Computed properties of Ac4Se3STe2 (Cm)

Ac4Se3STe2 was built from Ac2S2Te (P-3m1; itself a constructed crystal) by replacing 75% of the S by Se in an ordered pattern.

How was it computed?
The geometry is from HSE06 (our DFT code, 590 eV cutoff) under symmetry constraints. Values from r2SCAN (our DFT code) follow a separate relaxation.

Computing times, on virtual CPUs of a shared AMD EPYC server
Method | k-points | One run
HSE06 (our DFT code) | 6×6×6 | 2.5 min on 16 CPUs
HSE06 (VASP) | 3×3×3 | not given
r2SCAN (our DFT code) | 6×6×6 | 4.4 min on 2 CPUs
TASK (VASP) | 6×6×6 | not given
One run is the wall time to compute the 10-atom cell from scratch, at fixed geometry with those k-points, plus any analysis of its bands, orbitals and charges, which differs between methods. Semilocal runs correct the energies, forces and stresses of HSE06 (VASP) for a coarse k-mesh, and a single run's time leaves them out.

Spin-orbit coupling is left out of the properties listed below, though the crystal holds Ac and Te. The formation energy's elemental references include the S8 molecule.

Where are the atoms?
The crystal is monoclinic (Cm). Its primitive cell in extended XYZ format, in Å:
10
Lattice="-2.5031 4.3354 0 -7.5262 -4.3453 0.0042 2.5083 4.3385 8.0784" pbc="T T T"
Se -0.001 2.89 5.148
Se -5.016 2.884 5.187
Se -7.515 1.442 2.892
S -2.508 1.442 2.929
Te 2.493 4.33 8.078
Te -4.997 0.005 0.007
Ac -7.585 -1.489 2.071
Ac -4.957 2.919 2.104
Ac -0.012 5.774 6.013
Ac -2.492 1.452 5.983

What is known of its stability?
At 0 K, PBEsol in our DFT code finds no imaginary vibration at the zone centre. Its HSE06 energy of mixing from Ac2S2Te and Ac2Se2Te in the P-3m1 structure is +6 meV/atom.

What does the calculation predict?
Band gap (eV): HSE06 gives 2.70, r2SCAN gives 2.40
Formation energy (eV/atom): HSE06 gives −2.202, r2SCAN gives −2.264
Volume per atom (Å³): HSE06 gives 35.15, r2SCAN gives 35.51

In HSE06 the gap is indirect; the valence edge is mainly Se p and Te p. The hybrid DD-RSH-CAM in the program VASP has no result, as it needs a permittivity, and no sound one was reached.